Relaxed structures: F-43m CuI(110) on F-43m CdSe(110)

1 cell of CuI(110) on 1 of CdSe(110), with [1-10] along [1-10]; the film is strained by +2.1% and +2.1% in the plane and −1.8% along its normal. The learned potential PET-MAD placed the film on the substrate, for up to three pairs of terminations. DFT then relaxed up to 6 Å on each side of the interface, with the rest of the substrate held and the rest of the film rigid, and the same atoms of each slab alone.

The strained slab of F-43m CuI(110) alone (9 Cu and 9 I atoms), relaxed in r2SCAN+rVV10:
18
Lattice="4.3211 0 0 0 6.1109 0 0 0 30.24" pbc="T T F"
I 3.999 4.31 6.787
Cu 1.808 3.627 8.022
Cu 0.286 5.728 8.801
I 2.271 1.232 8.902
Cu 2.068 2.977 10.762
I 4.256 4.421 11.027
I 2.099 1.463 13.02
Cu 4.258 6.094 13.019
Cu 2.098 3.038 15.098
I 4.259 4.518 15.099
I 2.099 1.463 17.177
Cu 4.258 6.094 17.177
I 4.263 4.435 19.182
Cu 2.103 2.99 19.4
I 2.112 1.262 21.299
Cu 4.282 5.827 21.377
Cu 2.081 3.635 22.286
I 4.244 4.357 23.453
